Relaxed structures: R3m ZrCl2(0001) on P63mc ZnO(0001)B

4 cells of ZrCl2(0001) on 4 of ZnO(0001)B, with [11-20] along [11-20]; the film is strained by −4.6% and −4.6% in the plane and +2.1% along its normal. The learned potential PET-MAD placed the film on the substrate, for up to three pairs of terminations. DFT then relaxed up to 6 Å on each side of the interface, with the rest of the substrate held and the rest of the film rigid, and the same atoms of each slab alone.

The interface (32 Cl, 36 O, 36 Zn and 16 Zr atoms), relaxed in r2SCAN+rVV10:
120
Lattice="6.4641 0 0 3.232 5.5981 0 0 0 60.48" pbc="T T F"
Zn 3.262 1.895 6.578
Zn 6.437 1.898 6.584
Zn 4.85 4.635 6.583
O 1.617 0.942 6.838
O 4.85 0.963 6.851
O 3.241 3.739 6.851
O 6.46 3.741 6.855
Zn 4.848 0.887 8.785
Zn 3.189 3.76 8.789
Zn 6.507 3.761 8.792
Zn 1.617 0.937 8.923
O 3.239 1.874 9.465
O 6.459 1.873 9.465
O 4.848 4.663 9.466
O 8.081 4.67 9.504
Zn 3.232 1.866 11.44
Zn 6.464 1.866 11.44
Zn 4.848 4.665 11.44
Zn 8.08 4.665 11.44
O 1.616 0.933 12.066
O 4.848 0.933 12.066
O 3.232 3.732 12.066
O 6.464 3.732 12.066
Zn 1.616 0.933 14.041
Zn 4.848 0.933 14.041
Zn 3.232 3.732 14.041
Zn 6.464 3.732 14.041
O 3.232 1.866 14.666
O 6.464 1.866 14.666
O 4.848 4.665 14.666
O 8.08 4.665 14.666
Zn 3.232 1.866 16.642
Zn 6.464 1.866 16.642
Zn 4.848 4.665 16.642
Zn 8.08 4.665 16.642
O 1.616 0.933 17.267
O 4.848 0.933 17.267
O 3.232 3.732 17.267
O 6.464 3.732 17.267
Zn 1.616 0.933 19.243
Zn 4.848 0.933 19.243
Zn 3.232 3.732 19.243
Zn 6.464 3.732 19.243
O 3.232 1.866 19.868
O 6.464 1.866 19.868
O 4.848 4.665 19.868
O 8.08 4.665 19.868
Zn 3.232 1.866 21.844
Zn 6.464 1.866 21.844
Zn 4.848 4.665 21.844
Zn 8.08 4.665 21.844
O 1.616 0.933 22.469
O 4.848 0.933 22.469
O 3.232 3.732 22.469
O 6.464 3.732 22.469
Zn 1.651 0.952 24.45
Zn 4.812 0.952 24.45
Zn 3.232 3.689 24.45
Zn 6.464 3.73 24.402
O 6.464 1.863 25.005
O 4.847 4.664 25.005
O 8.081 4.664 25.005
O 3.232 1.864 25.239
Zn 6.463 1.989 26.944
Zn 4.956 4.599 26.944
Zn 7.971 4.599 26.944
Zn 3.231 1.863 27.301
O 1.519 0.875 27.708
O 4.943 0.875 27.708
O 6.463 3.729 27.672
O 3.231 3.84 27.708
Zn 3.231 5.595 28.617
Cl 3.23 1.871 30.626
Cl 6.462 1.884 30.621
Cl 4.858 4.663 30.621
Cl 8.067 4.663 30.621
Zr 3.23 0.012 32.404
Zr 6.462 0.005 32.411
Zr 1.62 2.801 32.404
Zr 4.841 2.801 32.404
Cl 3.23 1.871 34.189
Cl 6.462 1.872 34.184
Cl 4.847 4.669 34.184
Cl 8.077 4.669 34.184
Cl 1.617 0.934 37.263
Cl 4.849 0.934 37.263
Cl 3.233 3.733 37.263
Cl 6.465 3.733 37.263
Zr 3.233 1.867 39.036
Zr 6.465 1.867 39.036
Zr 4.849 4.666 39.036
Zr 8.081 4.666 39.036
Cl 1.617 0.934 40.808
Cl 4.849 0.934 40.808
Cl 3.233 3.733 40.808
Cl 6.465 3.733 40.808
Cl 0.001 0.001 43.876
Cl 3.233 0.001 43.876
Cl 1.617 2.8 43.876
Cl 4.849 2.8 43.876
Zr 1.617 0.934 45.649
Zr 4.849 0.934 45.649
Zr 3.233 3.733 45.649
Zr 6.465 3.733 45.649
Cl 0.001 0.001 47.421
Cl 3.233 0.001 47.421
Cl 1.617 2.8 47.421
Cl 4.849 2.8 47.421
Cl 3.237 1.869 50.423
Cl 6.469 1.869 50.423
Cl 4.853 4.668 50.423
Cl 8.085 4.668 50.423
Zr 0.004 0.002 52.197
Zr 3.236 0.002 52.197
Zr 1.62 2.801 52.197
Zr 4.852 2.801 52.197
Cl 3.237 1.869 53.973
Cl 6.469 1.869 53.973
Cl 4.854 4.668 53.973
Cl 8.085 4.668 53.973

The strained slab of R3m ZrCl2(0001) alone (32 Cl and 16 Zr atoms), relaxed in r2SCAN+rVV10:
48
Lattice="6.4641 0 0 3.232 5.5981 0 0 0 38.4" pbc="T T F"
Cl 3.233 1.867 7.572
Cl 6.465 1.867 7.574
Cl 4.849 4.666 7.572
Cl 8.081 4.666 7.572
Zr 0.001 0.002 9.351
Zr 3.233 0.003 9.351
Zr 1.618 2.802 9.351
Zr 4.849 2.801 9.351
Cl 3.233 1.868 11.128
Cl 6.465 1.867 11.128
Cl 4.848 4.666 11.129
Cl 8.081 4.666 11.128
Cl 1.62 0.929 14.118
Cl 4.852 0.929 14.118
Cl 3.236 3.728 14.118
Cl 6.468 3.728 14.118
Zr 3.235 1.861 15.892
Zr 6.468 1.861 15.892
Zr 4.851 4.66 15.892
Zr 8.084 4.66 15.892
Cl 1.62 0.928 17.663
Cl 4.852 0.928 17.663
Cl 3.236 3.727 17.663
Cl 6.468 3.727 17.663
Cl 1.62 2.795 20.731
Cl 4.852 2.795 20.731
Cl 3.236 5.594 20.731
Cl 6.468 5.594 20.731
Zr 1.619 0.928 22.505
Zr 4.851 0.928 22.505
Zr 3.235 3.727 22.505
Zr 6.468 3.727 22.505
Cl 1.62 2.795 24.276
Cl 4.852 2.795 24.276
Cl 3.236 5.593 24.276
Cl 6.468 5.593 24.276
Cl 3.24 1.863 27.278
Cl 6.472 1.863 27.278
Cl 4.856 4.662 27.278
Cl 8.088 4.662 27.278
Zr 1.623 2.795 29.052
Zr 4.855 2.795 29.052
Zr 3.239 5.594 29.052
Zr 6.471 5.594 29.052
Cl 3.24 1.863 30.828
Cl 6.472 1.863 30.828
Cl 4.856 4.662 30.828
Cl 8.088 4.662 30.828

The interface (32 Cl, 36 O, 36 Zn and 16 Zr atoms), relaxed in r2SCAN+rVV10:
120
Lattice="6.4641 0 0 3.232 5.5981 0 0 0 61.44" pbc="T T F"
O 6.467 0.006 6.505
Zn 1.461 0.849 7.532
Zn 5.008 0.847 7.53
Zn 3.236 3.92 7.528
O 3.234 1.876 7.963
Zn 6.466 3.741 8.167
O 6.465 1.903 8.424
O 4.874 4.66 8.428
O 8.056 4.659 8.426
Zn 3.234 1.869 10.043
Zn 6.466 1.839 10.373
Zn 4.822 4.685 10.378
Zn 8.108 4.684 10.375
O 1.668 0.968 10.909
O 4.8 0.967 10.908
O 3.234 3.676 10.908
O 6.465 3.735 10.945
Zn 1.616 0.933 12.888
Zn 4.848 0.933 12.888
Zn 3.232 3.732 12.888
Zn 6.464 3.732 12.888
O 3.232 1.866 13.514
O 6.464 1.866 13.514
O 4.848 4.665 13.514
O 8.08 4.665 13.514
Zn 3.232 1.866 15.489
Zn 6.464 1.866 15.489
Zn 4.848 4.665 15.489
Zn 8.08 4.665 15.489
O 1.616 0.933 16.115
O 4.848 0.933 16.115
O 3.232 3.732 16.115
O 6.464 3.732 16.115
Zn 1.616 0.933 18.09
Zn 4.848 0.933 18.09
Zn 3.232 3.732 18.09
Zn 6.464 3.732 18.09
O 3.232 1.866 18.715
O 6.464 1.866 18.715
O 4.848 4.665 18.715
O 8.08 4.665 18.715
Zn 3.232 1.866 20.691
Zn 6.464 1.866 20.691
Zn 4.848 4.665 20.691
Zn 8.08 4.665 20.691
O 1.616 0.933 21.316
O 4.848 0.933 21.316
O 3.232 3.732 21.316
O 6.464 3.732 21.316
Zn 1.616 0.933 23.292
Zn 4.848 0.933 23.292
Zn 3.232 3.732 23.292
Zn 6.464 3.732 23.292
O 3.232 1.866 23.917
O 6.464 1.866 23.917
O 4.848 4.665 23.917
O 8.08 4.665 23.917
Zn 3.217 1.854 25.883
Zn 6.481 1.853 25.883
Zn 4.849 4.681 25.883
Zn 8.081 4.662 25.88
O 1.617 0.93 26.487
O 4.849 0.919 26.526
O 3.223 3.735 26.526
O 6.475 3.734 26.526
Zn 1.617 0.928 28.517
Zn 4.848 1.17 28.465
Zn 3.443 3.606 28.466
Zn 6.254 3.604 28.465
O 3.208 1.847 29.046
O 6.489 1.845 29.047
O 4.85 4.688 29.047
Cl 1.622 2.798 31.683
Cl 4.854 2.792 31.696
Cl 3.233 5.588 31.684
Cl 6.476 5.588 31.683
Zr 1.622 0.926 33.447
Zr 4.854 0.927 33.454
Zr 3.238 3.724 33.454
Zr 6.469 3.724 33.454
Cl 1.622 2.79 35.232
Cl 4.854 2.792 35.236
Cl 3.24 5.593 35.231
Cl 6.469 5.592 35.232
Cl 1.621 0.928 38.303
Cl 4.853 0.928 38.303
Cl 3.237 3.727 38.303
Cl 6.469 3.727 38.303
Zr 3.236 1.86 40.077
Zr 6.468 1.86 40.077
Zr 4.852 4.659 40.077
Zr 8.084 4.659 40.077
Cl 1.62 0.928 41.849
Cl 4.852 0.928 41.849
Cl 3.236 3.727 41.849
Cl 6.469 3.727 41.849
Cl 1.621 2.794 44.916
Cl 4.853 2.794 44.916
Cl 3.237 5.593 44.916
Cl 6.469 5.593 44.916
Zr 1.62 0.927 46.69
Zr 4.852 0.927 46.69
Zr 3.236 3.727 46.69
Zr 6.468 3.727 46.69
Cl 1.62 2.794 48.462
Cl 4.852 2.794 48.462
Cl 3.236 5.593 48.462
Cl 6.468 5.593 48.462
Cl 3.241 1.862 51.464
Cl 6.473 1.862 51.464
Cl 4.857 4.662 51.464
Cl 8.089 4.662 51.464
Zr 1.623 2.794 53.238
Zr 4.855 2.794 53.238
Zr 3.239 5.593 53.238
Zr 6.471 5.593 53.238
Cl 3.241 1.862 55.014
Cl 6.473 1.862 55.014
Cl 4.857 4.661 55.014
Cl 8.089 4.661 55.014
